Relaxed structures: FrCdI3

Films of FrCdI3 were cut with (001) or (110) faces. Each has the bulk's composition, and bare surfaces. Indices refer to the conventional cell of the ordered crystal (C2/m). The in-plane lattice was held at the bulk's, and all atoms relaxed.

FrCdI3 (C2/m), relaxed in PBEsol:
{"group": "C2/m", "cell": {"a": 13.589, "b": 11.278, "c": 6.081, "beta": 90.7}, "sites": [["Cd", "4g", 0, 0.3317, 0], ["Fr", "4i", 0.1954, 0, 0.7576], ["I", "4i", 0.1083, 0.5, 0.7525], ["I", "8j", 0.1312, 0.2074, 0.2543]]}

FrCdI3 (C2/m), relaxed in r2SCAN:
{"group": "C2/m", "cell": {"a": 13.923, "b": 11.505, "c": 6.212, "beta": 90.53}, "sites": [["Cd", "4g", 0, 0.3329, 0], ["Fr", "4i", 0.1947, 0, 0.7538], ["I", "4i", 0.1077, 0.5, 0.7567], ["I", "8j", 0.1276, 0.2082, 0.2508]]}

FrCdI3 (C2/m), relaxed in r2SCAN+rVV10:
{"group": "C2/m", "cell": {"a": 13.245, "b": 11.392, "c": 6.118, "beta": 90.19}, "sites": [["Cd", "4g", 0, 0.3341, 0], ["Fr", "4i", 0.1828, 0, 0.2405], ["I", "4i", 0.1128, 0.5, 0.2514], ["I", "8j", 0.1289, 0.2085, 0.7388]]}

The (001) surface of FrCdI3 (C2/m), 12.2 Å film, relaxed in HSE06:
20
Lattice="9.2873 -0.2269 0 -1.938 9.0857 0 0 0 22.1696" pbc="T T F"
I 0.147 3.057 6.415
I 4.372 8.15 6.415
I 4.759 3.53 6.452
Fr 0.407 7.141 6.646
Cd 2.389 2.996 7.992
Cd 4.845 5.958 7.992
Fr 6.958 1.705 9.399
I 2.886 0.737 9.502
I 2.47 5.429 9.54
I 7.158 5.887 9.502
I 4.701 3.578 12.63
I 0.014 3.12 12.667
I 4.285 8.269 12.667
Fr 0.213 7.301 12.77
Cd 2.326 3.049 14.177
Cd 4.782 6.01 14.177
Fr 6.765 1.866 15.523
I 2.412 5.477 15.718
I 2.799 0.857 15.755
I 7.024 5.949 15.755

The (001) surface of FrCdI3 (C2/m), 12.2 Å film, relaxed in PBEsol:
20
Lattice="8.8291 0.003 0 -1.6275 8.6778 0 0 0 22.1696" pbc="T T F"
I 0.13 2.945 6.459
I 4.664 3.458 6.545
I 4.332 8.009 6.459
Fr 0.415 6.983 6.711
Cd 2.319 2.959 8.077
Cd 4.722 5.855 8.077
Fr 6.74 1.736 9.457
I 2.797 0.74 9.616
I 2.383 5.35 9.625
I 6.991 5.795 9.616
I 4.652 3.468 12.545
I 0.045 3.023 12.554
I 4.239 8.078 12.554
Fr 0.296 7.082 12.713
Cd 2.314 2.963 14.092
Cd 4.716 5.859 14.092
Fr 6.621 1.835 15.459
I 2.371 5.36 15.625
I 2.704 0.809 15.711
I 6.906 5.874 15.711

The (001) surface of FrCdI3 (C2/m), 12.2 Å film, relaxed in r2SCAN:
20
Lattice="9.0091 0.0089 0 -1.6549 8.8558 0 0 0 22.1696" pbc="T T F"
I 0.178 2.999 6.358
I 4.439 8.136 6.358
I 4.75 3.542 6.471
Fr 0.366 7.179 6.578
Cd 2.374 3.043 8.005
Cd 4.801 5.97 8.005
Fr 6.909 1.751 9.429
I 2.809 0.798 9.559
I 2.428 5.469 9.551
I 7.088 5.957 9.559
I 0.097 3.049 12.61
I 4.757 3.536 12.619
I 4.376 8.207 12.61
Fr 0.276 7.254 12.741
Cd 2.384 3.035 14.164
Cd 4.811 5.962 14.164
Fr 6.819 1.826 15.591
I 2.435 5.463 15.699
I 2.746 0.869 15.812
I 7.007 6.006 15.812

The (001) surface of FrCdI3 (C2/m), 12.2 Å film, relaxed in r2SCAN+rVV10:
20
Lattice="8.7275 0.1711 0 -1.4435 8.609 0 0 0 22.1696" pbc="T T F"
I 0.197 2.899 6.35
I 4.471 8.051 6.35
I 4.703 3.51 6.513
Fr 0.326 7.141 6.595
Cd 2.342 3.033 8.051
Cd 4.735 5.918 8.051
Fr 6.83 1.745 9.444
I 2.745 0.812 9.629
I 2.389 5.43 9.6
I 6.993 5.932 9.629
I 0.13 2.982 12.541
I 4.377 8.102 12.541
I 4.734 3.484 12.57
Fr 0.292 7.169 12.725
Cd 2.387 2.996 14.119
Cd 4.781 5.881 14.119
Fr 6.797 1.773 15.575
I 2.42 5.404 15.656
I 2.652 0.863 15.819
I 6.926 6.015 15.819

The (110) surface of FrCdI3 (C2/m), 17.4 Å film, relaxed in HSE06:
20
Lattice="6.2479 -0.0509 0 -0.1566 9.2864 0 0 0 29.0364" pbc="T T F"
I 1.49 3.609 6.222
Fr 1.534 7.312 7.74
Cd -0.017 2.822 8.334
I 4.849 0.371 8.44
I 4.678 5.092 9.154
I 1.435 2.739 10.874
Cd -0.065 5.06 11.601
I 1.411 7.396 11.755
Fr 4.754 0.521 12.717
I 4.683 4.45 13.836
I 1.601 1.356 15.2
Fr 1.53 5.285 16.32
I 4.716 7.696 17.281
Cd 0.101 0.797 17.436
I 4.849 3.067 18.163
I 1.606 0.714 19.882
I 1.435 5.434 20.596
Cd 0.053 3.035 20.702
Fr 4.594 7.78 21.297
I 4.794 2.196 22.814

The (110) surface of FrCdI3 (C2/m), 17.4 Å film, relaxed in PBEsol:
20
Lattice="6.0813 -0.0003 0 -0.0809 8.8287 0 0 0 29.0364" pbc="T T F"
I 1.579 3.09 6.471
Fr 1.507 6.76 7.87
Cd 0.029 2.434 8.573
I 4.638 0.127 8.79
I 4.561 4.729 9.307
I 1.519 2.392 11.05
Cd 0.022 4.693 11.705
I 1.537 6.977 11.799
Fr 4.668 0.386 12.85
I 4.538 4.229 13.892
I 1.624 1.34 15.145
Fr 1.493 5.183 16.187
I 4.544 7.421 17.237
Cd 0.059 0.877 17.332
I 4.643 3.177 17.986
I 1.601 0.84 19.729
I 1.524 5.442 20.246
Cd 0.051 3.135 20.463
Fr 4.574 7.638 21.166
I 4.582 2.478 22.566

The (110) surface of FrCdI3 (C2/m), 17.4 Å film, relaxed in r2SCAN:
20
Lattice="6.2243 0.0088 0 -0.0696 9.0089 0 0 0 29.0364" pbc="T T F"
I 1.605 3.096 6.333
Fr 1.599 6.916 7.723
Cd 0.043 2.477 8.468
I 4.776 0.162 8.673
I 4.726 4.831 9.187
I 1.546 2.45 10.975
Cd 0.036 4.775 11.627
I 1.565 7.078 11.762
Fr 4.756 0.373 12.85
I 4.672 4.352 13.83
I 1.643 1.34 15.207
Fr 1.558 5.319 16.187
I 4.68 7.623 17.274
Cd 0.054 0.907 17.41
I 4.769 3.241 18.062
I 1.589 0.861 19.849
I 1.539 5.53 20.364
Cd 0.047 3.206 20.568
Fr 4.646 7.785 21.314
I 4.71 2.596 22.703
